Relaxed structures from a DFT study of these cases:
- HfI4 adsorbed on a full inhibitor layer of acetylacetone (enol) (bound by Hacac + OH* → C5H7O2* + H2O; 3.3 per nm²) on amorphous HfO2 with 6.7 OH per nm²
- the reaction O-H* + HfI4 → O-HfI3* + HI at a full inhibitor layer of acetylacetone (enol) (bound by Hacac + OH* → C5H7O2* + H2O; 3.3 per nm²) on amorphous HfO2 with 6.7 OH per nm²
- HfI4 adsorbed on a full inhibitor layer of acetylacetone (enol) (bound by Hacac + OH* → C5H7O2* + H2O; 3.3 per nm²), less one molecule per cell, on amorphous HfO2 with 6.7 OH per nm²
- the reaction O-H* + HfI4 → O-HfI3* + HI at a full inhibitor layer of acetylacetone (enol) (bound by Hacac + OH* → C5H7O2* + H2O; 3.3 per nm²), less one molecule per cell, on amorphous HfO2 with 6.7 OH per nm²
- the reaction [C5H7O2]* + HfI4 → I* + [C5H7O2]HfI3* at a full inhibitor layer of acetylacetone (enol) (bound by Hacac + OH* → C5H7O2* + H2O; 3.3 per nm²), less one molecule per cell, on amorphous HfO2 with 6.7 OH per nm²

They can include metastable forms and reference structures, such as a clean host or a free molecule. Learned potentials proposed many of the starting structures, and made any amorphous part.

A slab (C20H38Hf29I4O67), relaxed in r2SCAN+rVV10 with the first 49 atoms held:
158
Lattice="11.0452 0 0 -0.3012 10.8186 0 0 0 35" pbc="T T F"
H 3.936 6.808 6
O 4.147 7.473 6.655
H 0.503 1.544 7.021
H 2.618 3.776 7.005
O 1.034 0.885 7.479
O 1.971 3.436 7.627
H 6.892 8.544 7.691
O 1.544 9.102 7.869
O 9.528 8.735 8.066
Hf 3.057 7.979 8.209
H 4.377 10.627 8.22
O 2.018 6.307 8.3
O 4.565 9.685 8.311
O 6.901 8.257 8.61
Hf -0.088 9.996 8.559
O 10.165 4.413 8.75
Hf 2.333 1.742 8.914
O 4.261 1.958 8.916
Hf 1.026 4.792 8.981
H 6.879 6.044 8.958
O 9.872 0.572 9.287
O 6.962 5.309 9.578
O 7.571 2.533 9.751
Hf 8.725 8.243 9.782
O 1.72 0.124 9.932
Hf 5.617 9.168 10.042
O 1.548 3.061 10.13
Hf 8.717 4.309 10.109
O 3.958 7.954 10.117
Hf 5.618 2.347 10.356
O 9.403 6.454 10.389
O 10.53 9.066 10.431
O 5.564 0.263 10.567
Hf 8.797 1.012 10.78
O 7.66 9.826 10.836
O 0.983 5.385 10.872
O 5.046 4.194 10.951
O 6.887 7.56 10.973
O 9.74 2.813 11.216
Hf 6.206 5.764 11.69
O 1.466 8.172 11.661
Hf 0.733 10.249 11.7
Hf -0.152 6.857 11.828
Hf 0.517 3.438 11.92
O 7.726 4.499 11.956
O 4.279 2.079 12.061
O 6.846 1.814 12.203
Hf 3.387 7.977 12.179
O 5.192 9.052 12.168
O 9.987 0.18 12.237
O 1.019 1.5 12.361
O 4.183 6.153 12.37
O 10.28 5.048 12.576
O 2.797 10.194 12.607
Hf 5.176 0.313 12.69
Hf 4.038 3.957 12.791
O 9.398 8.115 12.777
Hf 7.346 8.695 12.787
O 2.044 4.135 13.15
O 6.78 6.868 13.495
Hf 7.409 3.175 13.604
O 5.779 4.328 13.609
O 6.664 10.449 13.594
O 0.44 9.907 13.706
O 0.406 6.865 13.892
Hf 10.732 1.07 13.964
O -0.069 3.152 14.158
O 8.818 1.751 14.3
O 3.008 8.119 14.274
O 4.382 0.212 14.645
O 3.783 2.813 14.57
Hf 10.249 5.132 14.551
O 8.287 4.753 14.713
Hf 10.111 8.597 14.696
Hf 2.222 10.129 14.704
O 7.936 8.696 14.876
Hf 1.863 3.337 15.033
O 1.502 1.236 15.079
O 6.507 1.862 15.156
H 4.966 6.689 15.238
Hf 7.903 0.188 15.292
O 3.22 5.312 15.3
O 9.617 10.5 15.322
Hf 7.503 6.639 15.435
Hf 1.843 6.862 15.37
O 9.566 6.813 15.575
O 0.777 4.984 15.824
O 0.955 8.663 15.844
Hf 4.711 1.764 15.973
O 5.463 6.5 16.052
O 6.084 10.31 16.639
H 6.378 3.983 16.723
O 5.44 3.702 16.756
O 3.15 0.2 16.853
O 2.976 3.143 16.895
Hf 4.073 5.143 17.069
O 7.543 5.161 17.074
H 0.472 0.357 17.294
O 8.576 0.882 17.343
O 2.768 6.88 17.286
O 7.865 7.781 17.344
H 4.056 9.292 17.697
H 0.795 9.614 17.683
H 2.574 2.954 17.753
C 2.485 0.366 17.947
H 5.267 8.05 17.947
C 6.041 9.984 17.879
H 2.616 7.495 18.003
C 0.806 10.653 18.021
O 5.092 1.572 18.146
H 8.604 3.026 18.188
C 8.169 5.078 18.174
C 8.699 7.443 18.235
H 9.596 9.371 18.194
C 4.953 9.048 18.262
C 8.296 0.492 18.515
C 8.882 6.142 18.708
C 8.129 3.755 18.847
O 5.286 5.899 18.759
C 6.942 10.448 18.829
O 2.932 4.633 18.882
C 9.526 8.52 18.866
H 7.09 3.429 18.956
H 0.392 10.755 19.021
C 3.014 1.005 19.072
C 4.327 1.499 19.143
H 10.523 8.141 19.095
H 9.956 1.626 19.296
H 4.754 9.052 19.334
H 9.522 5.98 19.566
C 9.175 0.959 19.652
H 8.628 3.769 19.814
H 9.066 8.846 19.802
H 6.807 10.148 19.861
H 2.402 1.034 19.964
C 5.071 6.168 19.976
H 9.639 0.095 20.132
C 2.878 5.079 20.07
H 6.632 7.615 20.1
H 8.582 1.463 20.418
H 5.023 3.064 20.395
H 0.786 5.211 20.356
C 4.877 1.981 20.454
H 5.858 1.529 20.61
C 3.887 5.842 20.657
C 6.175 6.851 20.729
H 1.471 3.648 20.761
C 1.64 4.725 20.837
H 6.959 6.121 20.95
H 4.221 1.756 21.294
I 1.683 8.788 21.46
H 3.784 6.135 21.692
H 5.819 7.281 21.665
H 1.688 5.022 21.883
I 0.34 1.681 22.95
I 8.614 8.929 22.95
Hf 0.048 9.856 23.262
I 0.925 9.233 25.698

A slab (C20H38Hf29I4O67), relaxed in r2SCAN+rVV10 with the first 49 atoms held:
158
Lattice="11.0452 0 0 -0.3012 10.8186 0 0 0 35" pbc="T T F"
H 3.936 6.808 6
O 4.147 7.473 6.655
H 0.503 1.544 7.021
H 2.618 3.776 7.005
O 1.034 0.885 7.479
O 1.971 3.436 7.627
H 6.892 8.544 7.691
O 1.544 9.102 7.869
O 9.528 8.735 8.066
Hf 3.057 7.979 8.209
H 4.377 10.627 8.22
O 2.018 6.307 8.3
O 4.565 9.685 8.311
O 6.901 8.257 8.61
Hf -0.088 9.996 8.559
O 10.165 4.413 8.75
Hf 2.333 1.742 8.914
O 4.261 1.958 8.916
Hf 1.026 4.792 8.981
H 6.879 6.044 8.958
O 9.872 0.572 9.287
O 6.962 5.309 9.578
O 7.571 2.533 9.751
Hf 8.725 8.243 9.782
O 1.72 0.124 9.932
Hf 5.617 9.168 10.042
O 1.548 3.061 10.13
Hf 8.717 4.309 10.109
O 3.958 7.954 10.117
Hf 5.618 2.347 10.356
O 9.403 6.454 10.389
O 10.53 9.066 10.431
O 5.564 0.263 10.567
Hf 8.797 1.012 10.78
O 7.66 9.826 10.836
O 0.983 5.385 10.872
O 5.046 4.194 10.951
O 6.887 7.56 10.973
O 9.74 2.813 11.216
Hf 6.206 5.764 11.69
O 1.466 8.172 11.661
Hf 0.733 10.249 11.7
Hf -0.152 6.857 11.828
Hf 0.517 3.438 11.92
O 7.726 4.499 11.956
O 4.279 2.079 12.061
O 6.846 1.814 12.203
Hf 3.387 7.977 12.179
O 5.192 9.052 12.168
O 9.987 0.18 12.237
O 1.019 1.5 12.361
O 4.184 6.153 12.372
O 10.279 5.048 12.574
O 2.796 10.193 12.606
Hf 5.176 0.313 12.69
Hf 4.038 3.957 12.791
O 9.399 8.115 12.776
Hf 7.346 8.695 12.787
O 2.044 4.135 13.151
O 6.78 6.867 13.495
Hf 7.408 3.174 13.605
O 5.779 4.328 13.609
O 6.664 10.449 13.593
O 0.44 9.907 13.707
O 0.408 6.863 13.891
Hf 10.731 1.07 13.965
O -0.071 3.152 14.156
O 8.817 1.751 14.301
O 3.006 8.12 14.275
Hf 10.248 5.131 14.549
O 4.38 0.215 14.641
O 3.783 2.816 14.573
O 8.286 4.753 14.713
Hf 10.111 8.598 14.696
Hf 2.223 10.128 14.703
O 7.937 8.696 14.875
Hf 1.861 3.337 15.033
O 1.5 1.238 15.079
O 6.507 1.861 15.155
H 4.971 6.655 15.227
Hf 7.901 0.186 15.293
O 3.222 5.314 15.304
O 9.617 10.501 15.325
Hf 7.503 6.639 15.435
Hf 1.842 6.86 15.371
O 9.566 6.813 15.57
O 0.776 4.982 15.823
O 0.955 8.661 15.847
Hf 4.712 1.766 15.973
O 5.464 6.49 16.049
O 6.068 10.296 16.62
H 6.382 3.979 16.739
O 5.443 3.702 16.765
O 3.152 0.207 16.85
O 2.973 3.148 16.899
Hf 4.073 5.141 17.077
O 7.558 5.163 17.08
H 0.477 0.377 17.299
O 8.551 0.869 17.348
O 2.75 6.86 17.298
O 7.865 7.78 17.342
H 4.025 9.285 17.696
H 0.795 9.629 17.676
H 2.577 2.957 17.758
C 2.491 0.373 17.947
H 5.233 8.027 17.873
C 6.021 9.957 17.856
H 2.57 7.458 18.023
C 0.809 10.665 18.021
O 5.103 1.565 18.141
H 8.72 3.035 18.135
C 8.24 5.082 18.147
H 9.613 9.387 18.148
C 8.73 7.454 18.208
C 4.935 9.016 18.228
C 8.263 0.471 18.516
O 5.298 5.915 18.743
C 8.958 6.153 18.66
C 8.254 3.754 18.812
C 9.541 8.546 18.833
C 6.915 10.415 18.814
O 2.968 4.607 18.913
H 7.228 3.405 18.96
H 0.398 10.761 19.023
C 3.029 1 19.074
C 4.346 1.48 19.143
H 10.537 8.181 19.086
H 9.954 1.542 19.315
H 4.764 8.982 19.305
H 9.64 5.995 19.486
C 9.119 0.94 19.667
H 8.79 3.776 19.76
H 9.061 8.886 19.753
H 6.778 10.102 19.842
H 2.423 1.018 19.971
C 5.156 6.091 19.987
C 3.008 4.921 20.142
H 6.658 7.601 20.074
H 9.503 0.08 20.217
H 8.523 1.525 20.371
H 5.159 2.988 20.397
C 4.916 1.923 20.458
H 5.853 1.387 20.629
H 0.942 4.984 20.624
C 4.049 5.642 20.725
C 6.264 6.804 20.706
H 1.678 3.395 20.778
H 7.088 6.104 20.872
C 1.842 4.46 20.965
I 2.036 8.626 21.178
H 4.234 1.757 21.292
H 5.937 7.198 21.668
H 4.012 5.846 21.785
H 1.98 4.633 22.032
I 0.345 1.28 22.806
I 9.129 8.173 22.874
Hf 0.402 9.471 23.087
I 1.484 9.019 25.482

A slab (C20H38Hf28O67), relaxed in r2SCAN+rVV10 with the first 49 atoms held:
153
Lattice="11.0452 0 0 -0.3012 10.8186 0 0 0 30" pbc="T T F"
H 3.936 6.808 6
O 4.147 7.473 6.655
H 0.503 1.544 7.021
H 2.618 3.776 7.005
O 1.034 0.885 7.479
O 1.971 3.436 7.627
H 6.892 8.544 7.691
O 1.544 9.102 7.87
O 9.528 8.735 8.066
Hf 3.057 7.979 8.209
H 4.377 10.627 8.22
O 2.018 6.307 8.3
O 4.565 9.685 8.312
O 6.901 8.257 8.61
Hf -0.088 9.996 8.559
O 10.165 4.413 8.75
Hf 2.333 1.742 8.914
O 4.261 1.958 8.916
Hf 1.026 4.792 8.981
H 6.879 6.044 8.958
O 9.872 0.572 9.287
O 6.962 5.309 9.578
O 7.571 2.533 9.751
Hf 8.725 8.243 9.782
O 1.72 0.124 9.932
Hf 5.617 9.168 10.042
O 1.548 3.061 10.13
Hf 8.717 4.309 10.109
O 3.958 7.954 10.117
Hf 5.618 2.347 10.356
O 9.403 6.454 10.389
O 10.53 9.066 10.431
O 5.564 0.263 10.567
Hf 8.797 1.012 10.78
O 7.66 9.826 10.836
O 0.983 5.385 10.872
O 5.046 4.194 10.951
O 6.887 7.56 10.973
O 9.74 2.813 11.216
Hf 6.206 5.764 11.69
O 1.466 8.172 11.661
Hf 0.733 10.249 11.7
Hf -0.152 6.857 11.828
Hf 0.517 3.438 11.92
O 7.726 4.499 11.956
O 4.279 2.079 12.061
O 6.846 1.814 12.203
Hf 3.387 7.977 12.179
O 5.192 9.052 12.168
O 9.989 0.181 12.236
O 1.02 1.501 12.362
O 4.182 6.152 12.368
O 10.279 5.048 12.576
O 2.797 10.193 12.607
Hf 5.177 0.314 12.689
Hf 4.037 3.958 12.79
O 9.398 8.116 12.778
Hf 7.346 8.694 12.787
O 2.043 4.136 13.151
O 6.781 6.866 13.498
Hf 7.41 3.177 13.602
O 5.778 4.328 13.608
O 6.666 10.449 13.593
O 0.44 9.907 13.706
O 0.406 6.864 13.891
Hf 10.733 1.07 13.964
O -0.069 3.152 14.159
O 8.819 1.753 14.296
O 3.01 8.119 14.274
O 4.382 0.211 14.643
O 3.781 2.812 14.569
Hf 10.248 5.132 14.552
O 8.285 4.756 14.716
Hf 10.111 8.597 14.698
Hf 2.222 10.128 14.703
O 7.935 8.695 14.879
Hf 1.862 3.336 15.034
O 1.503 1.235 15.081
O 6.507 1.863 15.152
Hf 7.904 0.192 15.289
O 3.219 5.31 15.301
H 4.962 6.717 15.259
O 9.617 10.501 15.32
Hf 7.505 6.643 15.439
Hf 1.843 6.862 15.369
O 9.568 6.813 15.577
O 0.777 4.984 15.826
O 0.955 8.661 15.842
Hf 4.711 1.764 15.969
O 5.464 6.507 16.064
O 6.087 10.315 16.631
O 5.438 3.706 16.748
H 6.374 3.991 16.705
O 3.149 0.192 16.854
O 2.976 3.139 16.897
Hf 4.066 5.14 17.071
O 7.533 5.176 17.077
H 0.473 0.312 17.341
O 8.575 0.888 17.339
O 2.773 6.884 17.281
O 7.896 7.797 17.359
H 4.065 9.282 17.667
H 0.819 9.571 17.694
H 2.569 2.951 17.752
H 5.28 8.052 17.934
C 6.041 9.989 17.87
C 2.497 0.34 17.957
H 2.635 7.499 18.002
C 0.826 10.604 18.048
O 5.093 1.576 18.136
H 8.56 3.032 18.207
C 8.129 5.084 18.194
C 4.956 9.048 18.245
C 8.685 7.444 18.282
H 9.581 9.375 18.316
C 8.293 0.499 18.511
O 5.255 5.884 18.784
C 8.833 6.137 18.755
C 6.937 10.456 18.823
H 7.021 3.431 18.924
C 8.063 3.756 18.854
O 2.9 4.635 18.877
C 9.502 8.505 18.959
C 3.03 0.982 19.079
C 4.331 1.504 19.137
H 0.429 10.687 19.056
H 10.497 8.121 19.187
H 9.958 1.624 19.282
H 4.744 9.053 19.314
C 9.169 0.972 19.648
H 9.435 5.966 19.637
H 8.529 3.763 19.838
H 9.03 8.801 19.901
H 6.798 10.156 19.854
H 2.427 1 19.976
C 2.769 5.192 20.012
C 4.977 6.247 19.963
H 9.619 0.113 20.148
H 0.658 5.162 20.116
H 6.602 7.617 20.103
H 8.574 1.5 20.395
C 4.876 2.029 20.433
H 4.962 3.118 20.354
H 5.883 1.634 20.579
C 3.733 6.026 20.579
C 1.502 4.869 20.745
C 6.077 6.907 20.742
H 1.432 3.786 20.879
H 6.809 6.145 21.025
H 4.246 1.784 21.287
H 3.567 6.414 21.574
H 5.708 7.396 21.643
H 1.435 5.362 21.713

A slab (C20H38Hf29I4O67), relaxed in r2SCAN+rVV10 with the first 49 atoms held:
158
Lattice="11.0452 0 0 -0.3012 10.8186 0 0 0 35" pbc="T T F"
H 3.936 6.808 6
O 4.147 7.473 6.655
H 0.503 1.544 7.021
H 2.618 3.776 7.005
O 1.034 0.885 7.479
O 1.971 3.436 7.627
H 6.892 8.544 7.691
O 1.544 9.102 7.869
O 9.528 8.735 8.066
Hf 3.057 7.979 8.209
H 4.377 10.627 8.22
O 2.018 6.307 8.3
O 4.565 9.685 8.311
O 6.901 8.257 8.61
Hf -0.088 9.996 8.559
O 10.165 4.413 8.75
Hf 2.333 1.742 8.914
O 4.261 1.958 8.916
Hf 1.026 4.792 8.981
H 6.879 6.044 8.958
O 9.872 0.572 9.287
O 6.962 5.309 9.578
O 7.571 2.533 9.751
Hf 8.725 8.243 9.782
O 1.72 0.124 9.932
Hf 5.617 9.168 10.042
O 1.548 3.061 10.13
Hf 8.717 4.309 10.109
O 3.958 7.954 10.117
Hf 5.618 2.347 10.356
O 9.403 6.454 10.389
O 10.53 9.066 10.431
O 5.564 0.263 10.567
Hf 8.797 1.012 10.78
O 7.66 9.826 10.836
O 0.983 5.385 10.872
O 5.046 4.194 10.951
O 6.887 7.56 10.973
O 9.74 2.813 11.216
Hf 6.206 5.764 11.69
O 1.466 8.172 11.661
Hf 0.733 10.249 11.7
Hf -0.152 6.857 11.828
Hf 0.517 3.438 11.92
O 7.726 4.499 11.956
O 4.279 2.079 12.061
O 6.846 1.814 12.203
Hf 3.387 7.977 12.179
O 5.192 9.052 12.168
O 10.009 0.176 12.214
O 1.031 1.512 12.382
O 4.148 6.139 12.39
O 10.282 5.039 12.571
O 2.803 10.193 12.605
Hf 5.203 0.316 12.683
O 9.381 8.126 12.747
Hf 4.027 3.941 12.769
Hf 7.323 8.674 12.802
O 2.043 4.134 13.207
O 6.767 6.846 13.499
Hf 7.414 3.182 13.619
O 5.765 4.318 13.591
O 6.645 10.438 13.603
O 0.453 9.908 13.712
O 0.411 6.895 13.848
Hf 10.695 1.048 13.954
O 10.95 3.128 14.186
O 8.794 1.722 14.263
O 3.019 8.159 14.295
Hf 10.306 5.133 14.531
O 4.346 0.377 14.58
O 3.766 3.005 14.689
O 8.334 4.722 14.703
Hf 10.074 8.593 14.662
Hf 2.255 10.198 14.688
O 7.928 8.672 14.869
O 1.473 1.2 15.107
Hf 1.824 3.224 15.073
O 6.522 1.899 15.194
Hf 7.886 0.172 15.317
O 9.599 10.49 15.296
Hf 1.798 7.017 15.409
Hf 7.503 6.589 15.464
O 9.594 6.79 15.501
O 0.988 5.031 15.674
H 4.913 6.955 15.837
O 0.908 8.679 15.879
Hf 4.755 1.83 16.038
O 5.584 6.434 16.3
O 6.006 10.229 16.541
O 3.264 0.251 16.806
O 5.342 3.78 16.805
H 6.281 4.07 16.794
O 3.062 6.484 16.809
O 2.877 3.307 17.014
O 7.6 5.132 17.097
O 8.48 0.778 17.31
O 8.055 7.732 17.303
H 0.7 0.032 17.395
H 4.031 9.011 17.494
Hf 4.1 5.13 17.687
H 2.351 3.159 17.815
C 5.976 9.833 17.771
H 9.015 2.949 17.854
H 5.291 7.877 17.911
C 2.729 0.231 18
C 8.527 5.002 17.971
H 1.132 9.388 17.998
O 5.273 1.609 18.112
C 9.002 7.378 18.08
C 4.902 8.875 18.13
H 9.824 9.333 18.212
C 1.079 10.465 18.161
C 9.352 6.051 18.348
C 8.218 0.333 18.477
C 8.659 3.667 18.6
C 6.886 10.245 18.731
C 9.71 8.449 18.836
H 7.668 3.311 18.896
C 3.375 0.685 19.132
O 2.682 4.844 19.138
H 10.13 5.862 19.071
C 4.644 1.271 19.159
H 6.914 7.452 19.237
H 10.675 8.109 19.21
H 4.621 8.917 19.18
H 0.69 10.662 19.158
H 9.975 1.275 19.265
O 5.306 5.494 19.359
H 9.333 3.677 19.455
C 9.064 0.8 19.617
H 9.108 8.731 19.705
H 6.77 9.881 19.742
H 2.871 0.543 20.074
H 8.514 1.521 20.228
C 6.051 5.832 20.332
C 6.827 7.095 20.255
H 9.016 10.794 20.283
H 6.101 2.23 20.403
C 5.278 1.521 20.488
H 7.805 6.979 20.722
H 6.269 7.83 20.848
H 5.658 0.58 20.895
Hf 2.262 4.949 20.954
H 4.524 1.889 21.186
I 1.153 2.398 21.388
C 6.175 5.094 21.534
I 3.047 7.624 21.454
O 3.963 4.331 21.765
I 10.69 5.81 21.895
H 7.085 5.27 22.095
C 5.183 4.404 22.193
H 10.464 8.125 22.428
I 10.079 9.691 22.859
H 5.036 2.762 23.526
C 5.426 3.782 23.525
H 6.481 3.777 23.791
H 4.863 4.332 24.284

A slab (C20H37Hf29I3O67), relaxed in r2SCAN+rVV10 with the first 49 atoms held:
156
Lattice="11.0452 0 0 -0.3012 10.8186 0 0 0 35" pbc="T T F"
H 3.936 6.808 6
O 4.147 7.473 6.655
H 0.503 1.544 7.021
H 2.618 3.776 7.005
O 1.034 0.885 7.479
O 1.971 3.436 7.627
H 6.892 8.544 7.691
O 1.544 9.102 7.869
O 9.528 8.735 8.066
Hf 3.057 7.979 8.209
H 4.377 10.627 8.22
O 2.018 6.307 8.3
O 4.565 9.685 8.311
O 6.901 8.257 8.61
Hf -0.088 9.996 8.559
O 10.165 4.413 8.75
Hf 2.333 1.742 8.914
O 4.261 1.958 8.916
Hf 1.026 4.792 8.981
H 6.879 6.044 8.958
O 9.872 0.572 9.287
O 6.962 5.309 9.578
O 7.571 2.533 9.751
Hf 8.725 8.243 9.782
O 1.72 0.124 9.932
Hf 5.617 9.168 10.042
O 1.548 3.061 10.13
Hf 8.717 4.309 10.109
O 3.958 7.954 10.117
Hf 5.618 2.347 10.356
O 9.403 6.454 10.389
O 10.53 9.066 10.431
O 5.564 0.263 10.567
Hf 8.797 1.012 10.78
O 7.66 9.826 10.836
O 0.983 5.385 10.872
O 5.046 4.194 10.951
O 6.887 7.56 10.973
O 9.74 2.813 11.216
Hf 6.206 5.764 11.69
O 1.466 8.172 11.661
Hf 0.733 10.249 11.7
Hf -0.152 6.857 11.828
Hf 0.517 3.438 11.92
O 7.726 4.499 11.956
O 4.279 2.079 12.061
O 6.846 1.814 12.203
Hf 3.387 7.977 12.179
O 5.192 9.052 12.168
O 10.009 0.178 12.216
O 1.031 1.512 12.383
O 4.148 6.138 12.392
O 10.282 5.038 12.569
O 2.802 10.196 12.603
Hf 5.203 0.316 12.684
O 9.38 8.128 12.744
Hf 4.027 3.94 12.772
Hf 7.323 8.675 12.803
O 2.043 4.131 13.21
O 6.767 6.845 13.499
Hf 7.416 3.179 13.62
O 5.766 4.314 13.595
O 6.644 10.438 13.606
O 0.454 9.911 13.711
O 0.412 6.896 13.842
Hf 10.697 1.048 13.956
O 10.951 3.127 14.189
O 8.796 1.719 14.267
O 3.016 8.166 14.288
Hf 10.308 5.132 14.529
O 4.345 0.383 14.58
O 3.764 3.01 14.699
O 8.337 4.717 14.702
Hf 10.074 8.595 14.658
Hf 2.256 10.201 14.686
O 7.929 8.673 14.868
O 1.476 1.2 15.116
Hf 1.823 3.227 15.081
O 6.528 1.894 15.201
Hf 7.888 0.165 15.321
O 9.601 10.49 15.298
Hf 1.795 7.022 15.402
Hf 7.505 6.581 15.462
O 9.593 6.79 15.488
O 0.987 5.035 15.673
H 4.919 6.95 15.844
O 0.907 8.685 15.877
Hf 4.762 1.833 16.042
O 5.591 6.429 16.304
O 5.998 10.203 16.526
O 3.29 0.264 16.825
O 5.333 3.781 16.807
H 6.274 4.065 16.806
O 3.077 6.5 16.781
O 2.863 3.33 17.035
O 7.606 5.118 17.095
O 8.47 0.728 17.334
O 8.064 7.71 17.297
H 4.028 8.942 17.419
H 0.455 10.736 17.445
Hf 4.09 5.141 17.682
C 5.954 9.794 17.749
H 9.036 2.922 17.781
H 2.321 3.189 17.827
C 8.562 4.979 17.938
H 5.279 7.843 17.946
C 2.777 0.232 18.028
C 9.029 7.355 18.049
O 5.322 1.606 18.103
C 4.87 8.844 18.098
H 1.269 9.326 18.08
H 9.835 9.318 18.162
C 1.159 10.403 18.212
C 9.392 6.028 18.303
C 8.196 0.266 18.492
C 8.717 3.636 18.547
C 6.861 10.182 18.724
C 9.751 8.43 18.787
H 7.736 3.283 18.879
H 10.188 5.838 19.006
C 3.419 0.724 19.149
O 2.65 4.967 19.122
H 10.73 8.095 19.126
H 4.547 8.929 19.134
C 4.687 1.308 19.16
H 6.931 7.342 19.2
H 0.77 10.601 19.209
H 9.991 1.103 19.318
H 9.427 3.633 19.372
O 5.3 5.424 19.368
C 9.026 0.729 19.65
H 9.176 8.697 19.678
H 6.726 9.8 19.726
H 2.918 0.593 20.095
H 8.517 1.541 20.175
C 6.88 6.989 20.223
C 6.046 5.767 20.339
H 6.077 2.374 20.389
H 8.869 10.749 20.377
C 5.332 1.585 20.478
H 7.877 6.815 20.63
H 5.826 0.675 20.832
H 6.399 7.75 20.847
Hf 2.228 5.073 20.94
H 4.573 1.855 21.213
I 1.062 2.515 21.267
I 3.239 7.686 21.488
C 6.128 5.065 21.565
O 3.893 4.362 21.774
I 10.763 6.101 21.843
H 7.032 5.233 22.137
C 5.105 4.414 22.22
H 4.909 2.793 23.571
C 5.312 3.809 23.567
H 6.359 3.795 23.857
H 4.737 4.375 24.305

A slab (C20H38Hf29I4O67), relaxed in r2SCAN+rVV10 with the first 49 atoms held:
158
Lattice="11.0452 0 0 -0.3012 10.8186 0 0 0 35" pbc="T T F"
H 3.936 6.808 6
O 4.147 7.473 6.655
H 0.503 1.544 7.021
H 2.618 3.776 7.005
O 1.034 0.885 7.479
O 1.971 3.436 7.627
H 6.892 8.544 7.691
O 1.544 9.102 7.869
O 9.528 8.735 8.066
Hf 3.057 7.979 8.209
H 4.377 10.627 8.22
O 2.018 6.307 8.3
O 4.565 9.685 8.311
O 6.901 8.257 8.61
Hf -0.088 9.996 8.559
O 10.165 4.413 8.75
Hf 2.333 1.742 8.914
O 4.261 1.958 8.916
Hf 1.026 4.792 8.981
H 6.879 6.044 8.958
O 9.872 0.572 9.287
O 6.962 5.309 9.578
O 7.571 2.533 9.751
Hf 8.725 8.243 9.782
O 1.72 0.124 9.932
Hf 5.617 9.168 10.042
O 1.548 3.061 10.13
Hf 8.717 4.309 10.109
O 3.958 7.954 10.117
Hf 5.618 2.347 10.356
O 9.403 6.454 10.389
O 10.53 9.066 10.431
O 5.564 0.263 10.567
Hf 8.797 1.012 10.78
O 7.66 9.826 10.836
O 0.983 5.385 10.872
O 5.046 4.194 10.951
O 6.887 7.56 10.973
O 9.74 2.813 11.216
Hf 6.206 5.764 11.69
O 1.466 8.172 11.661
Hf 0.733 10.249 11.7
Hf -0.152 6.857 11.828
Hf 0.517 3.438 11.92
O 7.726 4.499 11.956
O 4.279 2.079 12.061
O 6.846 1.814 12.203
Hf 3.387 7.977 12.179
O 5.192 9.052 12.168
O 9.976 0.175 12.239
O 1.006 1.496 12.35
O 4.185 6.148 12.365
O 10.275 5.048 12.554
O 2.797 10.183 12.596
Hf 5.18 0.309 12.687
Hf 4.041 3.956 12.808
O 9.402 8.117 12.782
Hf 7.35 8.695 12.786
O 2.045 4.092 13.162
O 6.782 6.87 13.5
Hf 7.416 3.167 13.601
O 5.781 4.312 13.628
O 6.666 10.439 13.589
O 0.444 9.916 13.711
O 0.425 6.856 13.876
Hf 10.717 1.075 13.957
O -0.086 3.159 14.153
O 8.809 1.75 14.32
O 3.026 8.128 14.297
Hf 10.263 5.133 14.521
O 4.371 0.223 14.619
O 3.777 2.818 14.645
O 8.304 4.758 14.676
Hf 10.121 8.612 14.696
Hf 2.229 10.119 14.708
O 7.942 8.694 14.897
O 1.476 1.269 15.065
O 6.503 1.831 15.148
Hf 1.852 3.322 15.056
O 3.277 5.355 15.18
Hf 7.891 0.166 15.308
H 5.008 6.935 15.286
O 9.615 10.505 15.316
Hf 7.544 6.642 15.43
Hf 1.829 6.852 15.381
O 9.581 6.818 15.545
O 0.798 4.994 15.79
O 0.96 8.645 15.837
Hf 4.73 1.72 15.992
O 5.495 6.595 16.06
O 5.962 10.232 16.523
H 9.574 3.387 16.718
O 5.501 3.68 16.714
H 6.453 3.905 16.689
O 3.073 0.187 16.777
Hf 4.168 5.187 16.891
O 2.931 3.352 17.016
H 0.366 0.546 17.116
O 7.617 5.161 17.06
O 2.692 6.628 17.333
H 4.113 8.761 17.258
O 8.412 0.761 17.355
O 7.854 7.734 17.422
H 0.524 9.745 17.546
C 9.331 3.691 17.744
C 8.722 5.047 17.722
C 2.349 0.373 17.845
C 5.856 9.877 17.755
H 2.529 3.104 17.861
C 0.622 10.785 17.857
H 8.593 2.958 18.06
H 2.436 7.088 18.15
C 4.764 8.934 18.109
O 4.981 1.533 18.155
C 8.683 7.392 18.317
H 10.225 3.639 18.363
C 9.278 6.116 18.392
H 5.207 7.982 18.413
C 8.037 0.412 18.523
H 0.498 0.112 18.847
C 6.681 10.359 18.76
H 6.314 3.434 18.915
H 9.544 9.253 18.902
C 2.881 0.915 19.004
O 4.814 5.54 18.999
H 10.139 5.963 19.03
H 4.179 9.3 18.956
C 4.226 1.287 19.142
H 9.778 1.299 19.415
C 9.053 8.393 19.364
C 8.778 0.982 19.701
C 6.573 4.09 19.742
C 5.872 5.399 19.684
H 7.648 4.238 19.832
H 8.143 8.758 19.833
H 6.46 10.068 19.778
H 2.272 0.888 19.896
H 8.248 1.859 20.084
H 9.717 7.964 20.109
I 1.54 8.248 20.208
I 1.496 4.244 20.431
H 8.834 0.259 20.516
C 4.771 1.388 20.53
H 5.856 1.441 20.523
C 6.413 6.425 20.515
H 6.244 3.637 20.683
H 7.475 6.359 20.715
H 4.368 2.283 21.018
H 4.437 0.535 21.126
O 4.397 7.291 21.343
C 5.701 7.302 21.285
Hf 2.765 6.29 21.817
H 7.437 8.278 22.103
H 5.934 9.246 22.104
C 6.357 8.246 22.232
I 4.439 4.481 23.13
H 6.126 7.936 23.256
I 1.5 7.116 24.058
